Relaxed structures from a DFT study of these cases:
- a Si dangling bond (backed by three O) with added F near the interface of SiO2 on Si(001)
- a Si dangling bond (backed by three O) near the interface of SiO2 on Si(001)

They can include metastable forms and reference structures, such as a clean host or a free molecule. Learned potentials proposed many of the starting structures, and made any amorphous part.

A periodic cell (FH5O86Si166), relaxed in r2SCAN:
258
Lattice="12.1738 0 0 0 12.1738 0 -0.3008 0.1299 29.8115" pbc="T T T"
O 0.977 8.325 0
O 5.981 6.068 0.1
Si 9.369 11.247 0.108
O 3.818 1.387 0.209
Si 2.471 8.947 0.405
Si 2.269 0.92 0.539
O 10.428 10.087 0.476
Si 4.493 5.549 0.638
Si 11.738 7.675 0.632
Si 7.124 10.564 0.626
Si 5.297 1.919 0.696
Si 11.916 3.908 0.729
Si 7.469 6.615 0.67
Si 9.568 3.282 0.891
O 9.887 0.303 1.008
Si 2.331 10.98 1.681
Si 3.527 7.337 1.824
Si 6.122 0.077 1.922
Si 1.124 2.433 1.946
Si 7.212 8.587 1.93
Si 10.917 9.43 1.922
Si 8.422 4.963 2.033
Si 12.111 5.866 1.982
Si 4.83 3.733 2.069
Si 9.67 1.392 2.216
Si 4.182 11.559 3.146
Si 5.334 8.008 3.24
Si 0.522 10.416 3.163
Si 2.926 3.139 3.314
Si 1.773 6.639 3.259
Si 9.048 9.092 3.329
Si 7.812 0.688 3.432
Si 11.589 1.782 3.447
Si 6.651 4.283 3.41
Si 10.255 5.554 3.385
Si 1.131 8.549 4.542
Si 3.552 1.219 4.561
Si 5.999 6.178 4.642
Si 4.758 9.803 4.629
Si 10.882 3.678 4.692
Si 2.371 4.916 4.722
Si 8.448 10.961 4.668
Si -0.042 12.109 4.722
Si 7.211 2.481 4.787
Si 9.658 7.343 4.759
Si 1.785 0.609 6.018
Si 5.337 1.835 6.02
Si 0.526 4.306 6.046
Si 4.207 5.529 6.039
Si 11.527 7.971 6.019
Si 2.935 9.157 5.973
Si 6.6 10.369 6.011
Si 10.266 11.557 6.046
Si 9.07 3.073 6.078
Si 7.806 6.736 6.059
Si 9.673 1.229 7.398
Si 1.147 2.455 7.368
Si 4.781 3.677 7.382
Si 8.433 4.903 7.413
Si -0.069 6.136 7.391
Si 3.571 7.355 7.379
Si 7.209 8.56 7.41
Si 10.883 9.756 7.418
Si 2.361 10.966 7.381
Si 5.989 12.195 7.379
Si 7.825 0.64 8.734
Si 11.498 1.858 8.744
Si 2.96 3.08 8.741
Si 10.273 5.523 8.749
Si 1.756 6.728 8.748
Si 4.175 11.574 8.749
Si 6.603 4.274 8.759
Si 5.392 7.941 8.768
Si 9.045 9.147 8.773
Si 0.533 10.395 8.758
Si -0.073 0.055 10.119
Si 3.564 1.247 10.093
Si 7.234 2.46 10.116
Si 10.899 3.694 10.107
Si 2.375 4.901 10.114
Si 5.989 6.095 10.134
Si 9.638 7.306 10.136
Si 1.125 8.55 10.094
Si 4.787 9.768 10.119
Si 8.437 11 10.102
Si 5.392 1.848 11.449
Si 2.95 9.139 11.445
Si 1.747 0.663 11.483
Si 9.064 3.105 11.468
Si 0.568 4.28 11.474
Si 4.171 5.497 11.523
Si 7.816 6.681 11.51
Si 11.479 7.928 11.459
Si 6.612 10.4 11.465
Si 10.259 11.63 11.459
Si 9.68 1.302 12.827
Si -0.034 6.106 12.813
Si 7.188 8.552 12.791
Si 10.831 9.769 12.77
Si 2.333 10.963 12.771
Si 5.996 12.227 12.834
Si 1.187 2.487 12.893
Si 4.808 3.64 12.854
Si 8.448 4.867 12.921
Si 3.532 7.349 12.859
Si 8.99 9.202 14.124
Si 0.499 10.327 14.091
Si 4.141 11.553 14.137
Si 7.828 0.753 14.169
Si 11.497 1.91 14.216
Si 10.356 5.518 14.192
Si 5.375 7.981 14.17
Si 3.048 3.017 14.29
Si 6.582 4.226 14.284
Si 1.735 6.7 14.255
Si 9.719 7.408 15.444
Si 8.367 11.069 15.443
Si -0.101 12.157 15.418
Si 5.979 6.164 15.492
Si 3.587 1.105 15.63
Si 10.928 3.721 15.645
Si 2.504 4.895 15.608
Si 1.05 8.551 15.564
Si 4.771 9.782 15.559
Si 7.158 2.4 15.763
Si 7.941 6.598 16.66
Si 10.279 11.448 16.724
Si 1.771 0.108 16.809
Si 2.827 9.357 16.832
Si 6.439 10.927 16.786
Si 8.9 3.567 16.904
Si 0.684 4.336 16.942
Si 11.25 8.471 16.895
Si 5.537 1.049 16.999
Si 4.306 5.582 17.016
O 8.305 5.078 17.153
O 10.732 9.968 17.262
O 2.324 10.83 17.329
O 0.405 5.794 17.614
H 4.793 4.355 17.716
H 10.035 0.164 17.891
O 7.831 7.633 17.916
O 1.252 0.779 18.198
O 1.037 3.366 18.212
O 3.056 8.426 18.173
O 6.879 10.169 18.19
O 9.26 3.122 18.441
O 11.348 7.861 18.407
Si 4.129 7.298 18.663
Si 7.013 8.681 18.825
Si 11.734 6.37 18.865
O 10.4 5.489 19.041
O 5.519 8.088 18.977
Si 1.578 2.099 19.052
Si 4.6 1.349 19.195
O 3.192 2.191 19.241
Si 9.686 4.163 19.62
O 4.298 12.015 19.794
O 3.72 6.651 20.104
O 5.615 2.116 20.199
O 0.475 6.396 20.178
O 7.825 8.813 20.214
O 8.403 4.641 20.449
O 0.793 1.978 20.463
O 10.768 3.419 20.524
F 2.085 10.916 20.628
O 6.062 5.712 20.808
O 10.594 0.869 21.141
O 8.001 1.465 21.069
O 8.72 11.142 21.129
Si 3.52 11.399 21.076
Si 11.543 2.192 21.198
Si 4.681 6.349 21.38
H 1.837 8.786 21.411
Si 6.555 2.023 21.512
Si 7.262 4.923 21.535
Si 8.127 9.693 21.537
Si 9.112 0.439 21.648
Si 0.572 6.949 21.689
O 4.232 10.106 21.695
O 1.799 7.973 21.924
O 11.323 7.636 22.035
O 6.728 3.508 22.126
O 3.346 0.357 22.204
O 5.066 7.695 22.183
O 3.995 5.241 22.336
O 6.734 9.815 22.338
O 9.208 9.026 22.514
O 5.864 1.059 22.631
O 0.812 5.668 22.64
Si 5.25 9.239 22.597
O 11.785 2.635 22.736
O 7.773 5.833 22.776
Si 4.344 1.136 23.214
O 3.906 2.681 23.17
O 9.969 4.559 23.198
Si 10.403 8.222 23.214
O 9.023 0.539 23.264
Si 3.879 4.229 23.588
Si 11.002 3.503 23.857
Si 8.959 5.64 23.86
O 9.752 7.025 24.098
Si 1.086 5.296 24.182
O 11.302 9.134 24.216
O 4.981 9.413 24.193
O 2.459 4.48 24.307
O 11.294 0.228 24.457
Si 9.846 0.929 24.59
O 4.248 0.441 24.678
O -0.093 4.325 24.736
O 5.05 4.498 24.683
O 10.099 2.516 24.76
O 1.15 6.659 25.03
O 1.699 11.986 24.955
O 4.805 7.038 25.134
O 8.399 5.104 25.268
Si 5.436 8.492 25.452
O 7.064 8.48 25.598
Si 0.221 12.15 25.6
Si 11.184 9.367 25.826
Si 3.087 12.268 25.757
O 9.059 0.435 25.889
Si 4.95 5.606 25.861
O 9.59 9.417 26.079
O -0.24 10.741 26.292
Si 1.122 7.368 26.479
O 2.263 8.517 26.503
O 0.316 1.31 26.559
O 11.866 8.126 26.633
Si 8.077 9.254 26.609
O 2.912 1.388 26.724
Si 7.756 5.064 26.743
O 6.287 5.735 26.75
O 3.315 10.997 26.724
O 3.681 5.24 26.772
O 7.457 10.739 26.809
O 4.823 8.965 26.879
O 7.463 3.54 27.179
Si 8.277 12.084 27.178
Si 3.328 9.472 27.254
Si 1.559 1.92 27.452
O 1.751 3.541 27.612
O 1.387 6.2 27.591
O 7.268 1.023 27.755
Si 2.479 4.998 27.813
O 8.738 5.862 27.761
O 8.179 8.461 28.013
Si 7.287 2.506 28.399
O 9.327 11.72 28.353
Si 8.745 7.144 28.788
O 3.027 9.381 28.844
O 1.275 1.202 28.879
H -0.157 4.278 29.132
O 5.894 2.606 29.237
H 6.037 10.478 29.194
O 8.564 2.787 29.345
O 3.16 5.148 29.278
O 10.274 7.417 29.32

A periodic cell (FH5O86Si166), relaxed in HSE06:
258
Lattice="12.1738 0 0 0 12.1738 0 -0.3008 0.1299 29.8115" pbc="T T T"
O 0.972 8.329 0.034
O 5.983 6.08 0.13
Si 9.373 11.261 0.133
O 3.822 1.376 0.251
Si 2.466 8.953 0.423
O 10.436 10.113 0.514
Si 2.271 0.921 0.569
Si 4.493 5.557 0.649
Si 5.302 1.914 0.721
Si 7.469 6.624 0.695
Si 11.731 7.684 0.657
Si 7.132 10.57 0.655
Si 11.912 3.912 0.767
Si 9.566 3.294 0.928
O 9.872 0.327 1.023
Si 2.331 10.981 1.706
Si 3.525 7.342 1.838
Si 10.917 9.438 1.948
Si 6.122 0.076 1.95
Si 1.123 2.435 1.973
Si 12.106 5.875 2.007
Si 7.212 8.594 1.955
Si 4.829 3.739 2.079
Si 8.42 4.976 2.062
Si 9.665 1.401 2.241
Si 0.525 10.417 3.186
Si 4.181 11.559 3.165
Si 2.928 3.145 3.328
Si 1.773 6.644 3.275
Si 5.33 8.013 3.255
Si 6.646 4.288 3.425
Si 10.254 5.561 3.407
Si 9.047 9.095 3.35
Si 7.81 0.69 3.455
Si 11.588 1.782 3.465
Si 3.551 1.223 4.572
Si 1.133 8.55 4.558
Si 4.756 9.805 4.644
Si 10.881 3.681 4.703
Si 2.371 4.92 4.734
Si 5.995 6.183 4.652
Si 8.447 10.963 4.686
Si -0.044 12.11 4.739
Si 7.207 2.486 4.801
Si 9.657 7.348 4.778
Si 1.785 0.614 6.026
Si 5.333 1.838 6.029
Si 4.206 5.534 6.048
Si 11.528 7.976 6.031
Si 2.934 9.159 5.985
Si 6.598 10.371 6.022
Si 9.068 3.077 6.086
Si 0.525 4.309 6.053
Si 7.802 6.74 6.068
Si 10.264 11.559 6.059
Si 9.67 1.234 7.402
Si 1.145 2.459 7.371
Si 4.778 3.68 7.386
Si 8.43 4.907 7.417
Si -0.07 6.138 7.396
Si 3.57 7.357 7.386
Si 7.206 8.563 7.417
Si 10.881 9.759 7.426
Si 2.359 10.97 7.386
Si 5.987 12.199 7.383
Si 7.822 0.644 8.734
Si 11.495 1.863 8.743
Si 2.957 3.083 8.74
Si 10.271 5.526 8.749
Si 1.754 6.73 8.75
Si 4.173 11.578 8.749
Si 6.601 4.276 8.758
Si 5.39 7.943 8.772
Si 9.043 9.149 8.775
Si 0.531 10.4 8.76
Si -0.077 0.06 10.115
Si 3.56 1.251 10.09
Si 7.231 2.464 10.112
Si 10.897 3.697 10.103
Si 2.372 4.903 10.11
Si 5.986 6.096 10.13
Si 9.635 7.307 10.133
Si 1.122 8.553 10.089
Si 4.784 9.772 10.115
Si 8.434 11.004 10.098
Si 5.389 1.852 11.441
Si 11.476 7.931 11.45
Si 2.946 9.142 11.436
Si 1.743 0.668 11.476
Si 9.061 3.108 11.46
Si 0.565 4.282 11.466
Si 4.169 5.499 11.515
Si 7.814 6.681 11.503
Si 6.609 10.405 11.456
Si 10.256 11.636 11.451
Si 5.995 0.058 12.822
Si 9.676 1.306 12.817
Si 4.803 3.642 12.844
Si -0.038 6.108 12.799
Si 3.529 7.351 12.843
Si 7.185 8.555 12.773
Si 10.828 9.773 12.755
Si 2.328 10.966 12.756
Si 1.183 2.49 12.884
Si 8.443 4.866 12.911
Si 5.373 7.984 14.148
Si 8.985 9.208 14.102
Si 0.496 10.328 14.073
Si 4.137 11.558 14.114
Si 7.824 0.76 14.158
Si 11.493 1.912 14.203
Si 10.352 5.518 14.174
Si 1.732 6.701 14.236
Si 3.044 3.02 14.278
Si 6.577 4.226 14.271
Si 9.714 7.412 15.413
Si 8.366 11.073 15.422
Si -0.104 12.156 15.399
Si 5.975 6.168 15.468
Si 1.05 8.551 15.541
Si 4.768 9.788 15.527
Si 3.583 1.103 15.608
Si 10.924 3.724 15.628
Si 2.498 4.902 15.591
Si 7.147 2.401 15.751
Si 7.937 6.606 16.631
Si 10.28 11.44 16.703
Si 1.771 0.102 16.784
Si 2.831 9.355 16.803
Si 6.433 10.929 16.753
Si 8.892 3.576 16.883
Si 0.681 4.333 16.927
Si 11.248 8.465 16.863
Si 5.526 1.04 16.982
Si 4.305 5.584 16.99
O 8.303 5.087 17.116
O 10.736 9.96 17.227
O 2.326 10.826 17.295
O 0.4 5.777 17.618
H 4.79 4.354 17.683
H 10.038 0.148 17.875
O 7.83 7.645 17.882
O 3.072 8.421 18.136
O 1.257 0.769 18.175
O 1.047 3.346 18.175
O 6.864 10.168 18.154
O 9.239 3.137 18.422
O 11.338 7.851 18.37
Si 4.138 7.296 18.639
Si 7.013 8.687 18.796
Si 11.722 6.37 18.852
Si 1.576 2.087 19.029
O 10.392 5.489 19.037
O 5.527 8.081 18.952
Si 4.587 1.323 19.19
O 3.188 2.177 19.228
Si 9.675 4.164 19.606
O 4.265 12.003 19.803
O 3.735 6.645 20.078
O 5.617 2.074 20.187
O 0.45 6.417 20.17
O 7.826 8.834 20.18
O 0.777 1.971 20.432
O 10.755 3.401 20.494
O 8.405 4.64 20.451
F 2.066 10.91 20.677
O 6.076 5.727 20.81
O 10.587 0.864 21.14
O 7.994 1.447 21.091
O 8.721 11.136 21.146
Si 3.507 11.399 21.101
Si 11.534 2.186 21.176
Si 4.683 6.349 21.363
H 1.752 8.861 21.415
Si 6.544 2.007 21.509
Si 7.261 4.915 21.532
Si 8.118 9.686 21.521
Si 9.113 0.431 21.663
Si 0.558 6.98 21.673
O 4.225 10.115 21.721
O 1.767 8.024 21.883
O 11.309 7.65 22.035
O 6.709 3.5 22.095
O 3.342 0.362 22.221
O 5.039 7.691 22.18
O 4.002 5.229 22.305
O 6.722 9.794 22.312
O 9.185 9.006 22.5
O 5.851 1.066 22.643
O 0.824 5.708 22.626
Si 5.243 9.229 22.6
O 11.781 2.641 22.708
O 7.764 5.798 22.792
Si 4.336 1.144 23.229
O 3.899 2.686 23.182
O 9.968 4.554 23.203
Si 10.38 8.219 23.211
O 9.041 0.534 23.278
Si 3.882 4.239 23.571
Si 11.013 3.503 23.841
Si 8.956 5.625 23.869
O 9.736 7.017 24.087
Si 1.094 5.317 24.16
O 11.267 9.133 24.218
O 4.999 9.4 24.197
O 2.467 4.508 24.283
O 11.306 0.233 24.48
Si 9.859 0.933 24.603
O 4.24 0.454 24.695
O -0.076 4.332 24.702
O 5.05 4.519 24.662
O 10.123 2.517 24.755
O 1.156 6.666 25.026
O 1.7 11.989 24.977
O 4.803 7.045 25.168
O 8.417 5.098 25.288
Si 5.436 8.497 25.473
O 7.058 8.494 25.635
Si 0.225 12.143 25.624
Si 11.178 9.357 25.829
Si 3.086 12.274 25.776
O 9.073 0.451 25.906
Si 4.952 5.6 25.862
O 9.591 9.404 26.108
O -0.242 10.728 26.293
Si 1.13 7.365 26.475
O 2.262 8.518 26.518
O 0.323 1.291 26.596
O 11.872 8.118 26.624
Si 8.079 9.262 26.639
O 2.912 1.387 26.748
O 6.291 5.72 26.742
O 3.307 11.002 26.739
Si 7.763 5.065 26.756
O 3.693 5.204 26.772
O 7.477 10.754 26.829
O 4.813 8.981 26.89
O 7.473 3.548 27.21
Si 8.296 12.097 27.198
Si 3.319 9.479 27.27
Si 1.563 1.916 27.48
O 1.754 3.536 27.638
O 1.404 6.192 27.577
O 7.293 1.037 27.776
Si 2.49 4.991 27.816
O 8.728 5.88 27.775
O 8.175 8.473 28.042
Si 7.297 2.514 28.428
O 9.335 11.727 28.379
Si 8.741 7.153 28.809
O 1.285 1.207 28.91
O 3.012 9.388 28.858
H -0.167 4.276 29.169
H 6.044 10.485 29.226
O 5.902 2.59 29.262
O 3.172 5.166 29.277
O 10.266 7.424 29.349
O 8.56 2.813 29.38

A periodic cell (FH6O86Si166, charge -1), relaxed in r2SCAN:
259
Lattice="12.1738 0 0 0 12.1738 0 -0.3008 0.1299 29.8115" pbc="T T T"
O 0.995 8.34 0.006
O 5.991 6.082 0.102
Si 9.387 11.267 0.098
O 3.847 1.403 0.209
Si 2.493 8.96 0.391
Si 2.295 0.937 0.528
O 10.442 10.104 0.472
Si 4.504 5.558 0.633
Si 11.752 7.694 0.626
Si 7.142 10.577 0.615
Si 5.328 1.942 0.677
Si 11.934 3.922 0.72
Si 7.484 6.631 0.656
Si 9.584 3.297 0.877
O 9.903 0.311 1.02
Si 2.353 10.994 1.671
Si 3.542 7.349 1.818
Si 6.143 0.094 1.909
Si 1.141 2.446 1.938
Si 7.226 8.6 1.922
Si 10.931 9.448 1.916
Si 8.436 4.979 2.023
Si 12.124 5.881 1.974
Si 4.851 3.745 2.065
Si 9.684 1.412 2.212
Si 4.201 11.574 3.136
Si 5.348 8.02 3.233
Si 0.54 10.431 3.154
Si 2.944 3.15 3.307
Si 1.787 6.651 3.252
Si 9.06 9.105 3.322
Si 7.827 0.702 3.427
Si 11.606 1.797 3.441
Si 6.67 4.296 3.404
Si 10.269 5.565 3.377
Si 1.143 8.56 4.535
Si 3.565 1.229 4.555
Si 6.012 6.189 4.636
Si 4.771 9.815 4.621
Si 10.895 3.69 4.687
Si 2.384 4.927 4.715
Si 8.46 10.973 4.662
Si -0.029 12.121 4.715
Si 7.223 2.492 4.784
Si 9.67 7.353 4.751
Si 1.797 0.618 6.012
Si 5.348 1.844 6.016
Si 0.539 4.315 6.041
Si 4.219 5.538 6.034
Si 11.539 7.98 6.013
Si 2.947 9.167 5.966
Si 6.612 10.379 6.006
Si 10.279 11.566 6.04
Si 9.083 3.081 6.074
Si 7.819 6.745 6.054
Si 9.683 1.236 7.393
Si 1.156 2.462 7.364
Si 4.789 3.685 7.379
Si 8.443 4.911 7.409
Si -0.06 6.144 7.386
Si 3.58 7.363 7.373
Si 7.218 8.568 7.405
Si 10.891 9.764 7.413
Si 2.37 10.973 7.377
Si 5.998 12.203 7.375
Si 7.835 0.645 8.73
Si 11.506 1.864 8.741
Si 2.968 3.085 8.738
Si 10.282 5.529 8.746
Si 1.765 6.733 8.744
Si 4.184 11.579 8.745
Si 6.612 4.279 8.755
Si 5.4 7.946 8.764
Si 9.054 9.152 8.769
Si 0.541 10.4 8.754
Si -0.068 0.058 10.115
Si 3.569 1.251 10.091
Si 7.242 2.464 10.112
Si 10.905 3.698 10.105
Si 2.378 4.904 10.111
Si 5.995 6.099 10.131
Si 9.644 7.31 10.134
Si 1.13 8.554 10.091
Si 4.793 9.771 10.116
Si 8.442 11.003 10.099
Si 5.4 1.848 11.445
Si 2.954 9.143 11.442
Si 1.751 0.665 11.481
Si 9.069 3.108 11.468
Si 0.572 4.282 11.474
Si 4.176 5.499 11.518
Si 7.822 6.683 11.509
Si 11.485 7.93 11.459
Si 6.618 10.4 11.464
Si 10.264 11.63 11.456
Si 9.682 1.3 12.824
Si 4.811 3.639 12.848
Si -0.034 6.104 12.815
Si 7.193 8.552 12.793
Si 10.834 9.77 12.77
Si 2.334 10.965 12.77
Si 6 12.225 12.832
Si 1.187 2.485 12.894
Si 8.448 4.867 12.923
Si 3.533 7.351 12.852
Si 8.996 9.197 14.129
Si 0.501 10.326 14.092
Si 4.141 11.554 14.135
Si 7.832 0.749 14.168
Si 11.496 1.905 14.218
Si 10.356 5.513 14.198
Si 5.373 7.981 14.166
Si 3.054 3.011 14.285
Si 6.579 4.226 14.283
Si 1.739 6.697 14.252
Si 8.37 11.066 15.444
Si -0.1 12.153 15.425
Si 5.967 6.164 15.491
Si 9.72 7.402 15.454
Si 3.593 1.103 15.633
Si 10.92 3.711 15.649
Si 2.51 4.889 15.599
Si 1.048 8.545 15.56
Si 4.767 9.781 15.554
Si 7.148 2.391 15.757
Si 7.928 6.599 16.659
Si 10.282 11.433 16.734
Si 1.776 0.106 16.814
Si 2.824 9.346 16.831
Si 6.433 10.928 16.78
Si 8.881 3.558 16.904
Si 0.689 4.324 16.927
Si 11.258 8.454 16.91
Si 5.535 1.047 17.014
Si 4.298 5.578 17.024
O 8.275 5.068 17.123
O 10.739 9.953 17.261
O 2.323 10.822 17.323
O 0.408 5.79 17.572
H 4.794 4.339 17.696
H 10.039 0.15 17.899
O 7.813 7.633 17.909
O 1.266 0.775 18.203
O 1.054 3.356 18.19
O 3.039 8.404 18.159
O 6.867 10.163 18.171
O 9.211 3.112 18.441
O 11.374 7.836 18.412
Si 4.111 7.289 18.684
Si 11.735 6.327 18.847
Si 6.997 8.681 18.83
O 10.384 5.456 18.941
O 5.499 8.09 18.955
Si 1.589 2.101 19.058
Si 4.609 1.34 19.23
O 3.202 2.192 19.242
Si 9.673 4.165 19.605
O 4.311 12.014 19.817
O 3.722 6.636 20.122
O 5.633 2.131 20.202
O 0.459 6.249 20.16
O 7.799 8.824 20.207
O 8.418 4.673 20.447
O 0.792 1.986 20.456
O 10.776 3.421 20.478
H 2.059 11.132 20.591
O 6.092 5.748 20.83
O 10.596 0.873 21.12
O 8.018 1.462 21.067
Si 3.406 11.431 21.069
Si 11.533 2.2 21.187
O 8.712 11.129 21.158
Si 4.702 6.363 21.398
Si 6.583 2.042 21.516
Si 7.301 4.963 21.564
Si 8.053 9.699 21.558
Si 9.125 0.423 21.651
Si 0.431 6.855 21.67
O 4.048 10.113 21.736
O 1.416 8.132 21.818
H 0.915 8.959 21.871
F 11.153 9.586 21.992
O 6.761 3.531 22.118
O 11.091 7.205 22.051
O 3.352 0.422 22.196
O 5.026 7.734 22.177
O 6.583 9.944 22.194
O 4.044 5.25 22.365
O 5.888 1.09 22.64
O 0.97 5.639 22.605
O 8.929 8.918 22.624
Si 5.16 9.293 22.566
O 11.762 2.662 22.715
O 7.81 5.869 22.792
Si 10.458 8.411 23.013
Si 4.365 1.154 23.213
O 3.938 2.703 23.213
O 10.01 4.642 23.219
O 9.048 0.568 23.265
Si 3.928 4.249 23.625
Si 11.011 3.556 23.846
Si 9.046 5.802 23.859
O 9.772 7.187 24.11
Si 1.141 5.309 24.166
O 4.979 9.435 24.183
O 11.363 9.077 24.259
O 2.526 4.517 24.37
O 11.313 0.245 24.467
Si 9.875 0.965 24.584
O 4.271 0.435 24.671
O -0.032 4.325 24.712
O 5.111 4.512 24.71
O 10.125 2.551 24.755
O 1.717 11.989 24.948
O 1.166 6.67 25.022
O 4.837 7.053 25.139
O 8.467 5.187 25.262
Si 5.458 8.517 25.432
O 7.081 8.52 25.584
Si 0.237 12.132 25.601
Si 3.105 12.268 25.742
Si 11.212 9.336 25.824
O 9.079 0.477 25.887
Si 5.006 5.63 25.876
O 9.627 9.458 26.132
O -0.21 10.729 26.3
Si 1.137 7.369 26.471
O 2.29 8.511 26.499
O 0.342 1.299 26.564
Si 8.105 9.273 26.593
O 2.94 1.389 26.716
Si 7.815 5.099 26.714
O 11.896 8.126 26.694
O 3.324 11.005 26.725
O 3.753 5.253 26.81
O 6.343 5.771 26.762
O 7.481 10.76 26.817
O 4.846 8.983 26.869
O 7.508 3.568 27.154
Si 3.347 9.476 27.238
Si 8.299 12.108 27.165
Si 1.586 1.923 27.435
O 1.789 3.542 27.606
O 1.426 6.198 27.582
O 7.285 1.046 27.748
Si 2.515 5.001 27.803
O 8.78 5.859 27.787
O 8.174 8.465 28.001
Si 7.313 2.536 28.369
O 9.345 11.762 28.355
Si 8.76 7.161 28.773
O 3.05 9.386 28.837
O 1.303 1.219 28.876
H -0.133 4.291 29.125
O 5.921 2.639 29.223
H 6.048 10.49 29.189
O 8.582 2.803 29.336
O 3.167 5.144 29.291
O 10.281 7.443 29.33
